Relaxed surfaces of CrTiTa6P8 (Cmm2)

Miller indices refer to the conventional cell with roughly a = 6.5 Å, b = 6.6 Å, c = 11.1 Å. A slab's termination, or an adsorbate's site, needn't be the most stable one. Unless it was free, the lattice is the bulk crystal's, which may come from another functional.

A (001) slab (1 Cr, 8 P, 6 Ta and 1 Ti atoms), relaxed in RPBE with the first 10 atoms held:
16
Lattice="4.7006 0 0 -0.022 4.7006 0 0 0 24.4409" pbc="T T F"
Ti 2.339 2.35 6.337
Cr 0 0 6.6
P 2.35 0 6.987
P -0.011 2.35 6.987
Ta 1.176 1.182 8.979
Ta 3.502 3.519 8.979
P 3.524 1.171 9.947
P 1.155 3.529 9.947
Ta 2.35 0 11.869
Ta -0.011 2.35 11.869
P 0 0 12.857
P 2.339 2.35 12.854
Ta 3.52 1.175 14.783
Ta 1.159 3.525 14.783
P 1.169 1.175 15.774
P 3.509 3.526 15.774

A (001) slab (1 Cr, 8 P, 6 Ta and 1 Ti atoms), relaxed in RPBE with the first 10 atoms held:
16
Lattice="4.7006 0 0 -0.022 4.7006 0 0 0 24.4409" pbc="T T F"
P 1.171 1.176 6.181
P 3.508 3.524 6.181
Ta 3.522 1.173 7.171
Ta 1.157 3.528 7.171
P 0 0 9.11
P 2.339 2.35 9.095
Ta 2.35 0 10.072
Ta -0.011 2.35 10.072
P 3.524 1.171 11.994
P 1.155 3.529 11.994
Ta 1.166 1.171 12.988
Ta 3.513 3.529 12.988
P 2.35 0 14.974
P -0.011 2.35 14.974
Cr 0 0 15.355
Ti 2.339 2.35 15.622

A (001) slab with N added as an adsorbate (2 Cr, 1 N, 16 P, 12 Ta and 2 Ti atoms), relaxed in RPBE with the first 20 atoms held:
33
Lattice="4.6786 4.7006 0 -4.7227 4.7006 0 0 0 24.4409" pbc="T T F"
P 1.171 1.176 6.181
P -1.193 3.524 6.181
P 3.508 3.524 6.181
P 1.149 5.877 6.181
Ta -1.179 1.173 7.171
Ta -3.544 3.528 7.171
Ta 1.157 3.528 7.171
Ta -1.201 5.874 7.171
P 0 0 9.11
P -2.361 2.35 9.095
P 2.339 2.35 9.095
P -0.022 4.701 9.11
Ta -0.011 2.35 10.072
Ta -2.372 4.701 10.072
Ta 2.328 4.701 10.072
Ta -0.033 7.051 10.072
P -1.177 1.171 11.994
P -3.546 3.529 11.994
P 1.155 3.529 11.994
P -1.199 5.872 11.994
Ta 1.154 5.882 12.911
Ta 1.174 1.179 13.017
Ta -1.185 3.532 13.04
Ta 3.501 3.517 12.963
P 2.217 4.724 14.819
P -0.009 6.939 14.819
P 0.02 2.298 15.042
P -2.425 4.731 15.042
Cr -0.059 4.664 15.405
Cr 4.507 4.528 15.636
Ti 2.297 7.031 15.631
Ti 2.471 2.482 15.798
N 3.71 3.727 16.87

A (001) slab with N added as an adsorbate (2 Cr, 1 N, 16 P, 12 Ta and 2 Ti atoms), relaxed in RPBE with the first 20 atoms held:
33
Lattice="4.6786 4.7006 0 -4.7227 4.7006 0 0 0 24.4409" pbc="T T F"
P 1.171 1.176 6.181
P -1.193 3.524 6.181
P 3.508 3.524 6.181
P 1.149 5.877 6.181
Ta -1.179 1.173 7.171
Ta -3.544 3.528 7.171
Ta 1.157 3.528 7.171
Ta -1.201 5.874 7.171
P 0 0 9.11
P -2.361 2.35 9.095
P 2.339 2.35 9.095
P -0.022 4.701 9.11
Ta -0.011 2.35 10.072
Ta -2.372 4.701 10.072
Ta 2.328 4.701 10.072
Ta -0.033 7.051 10.072
P -1.177 1.171 11.994
P -3.546 3.529 11.994
P 1.155 3.529 11.994
P -1.199 5.872 11.994
Ta 1.185 1.19 12.962
Ta -1.198 3.519 12.994
Ta 3.494 3.51 12.962
Ta 1.154 5.882 12.994
P -0.016 2.358 14.94
P -2.365 4.696 14.94
P 2.321 4.705 14.94
P -0.028 7.044 14.94
Cr -0.022 4.701 15.387
Ti -2.361 2.35 15.648
Ti 2.339 2.35 15.584
Cr 0 0 15.714
N 0 0 17.29

A (001) slab (2 Cr, 16 P, 12 Ta and 2 Ti atoms), relaxed in RPBE with the first 20 atoms held:
32
Lattice="4.6786 4.7006 0 -4.7227 4.7006 0 0 0 24.4409" pbc="T T F"
P 1.171 1.176 6.181
P -1.193 3.524 6.181
P 3.508 3.524 6.181
P 1.149 5.877 6.181
Ta -1.179 1.173 7.171
Ta -3.544 3.528 7.171
Ta 1.157 3.528 7.171
Ta -1.201 5.874 7.171
P 0 0 9.11
P -2.361 2.35 9.095
P 2.339 2.35 9.095
P -0.022 4.701 9.11
Ta -0.011 2.35 10.072
Ta -2.372 4.701 10.072
Ta 2.328 4.701 10.072
Ta -0.033 7.051 10.072
P -1.177 1.171 11.994
P -3.546 3.529 11.994
P 1.155 3.529 11.994
P -1.199 5.872 11.994
Ta 1.166 1.172 12.986
Ta -1.188 3.529 12.987
Ta 3.515 3.531 12.985
Ta 1.143 5.871 12.985
P -0.015 2.346 14.973
P -2.377 4.696 14.973
P 2.326 4.696 14.971
P -0.037 7.048 14.971
Cr -0.026 4.696 15.347
Cr 4.675 4.697 15.352
Ti 2.334 2.345 15.624
Ti 2.313 7.047 15.626
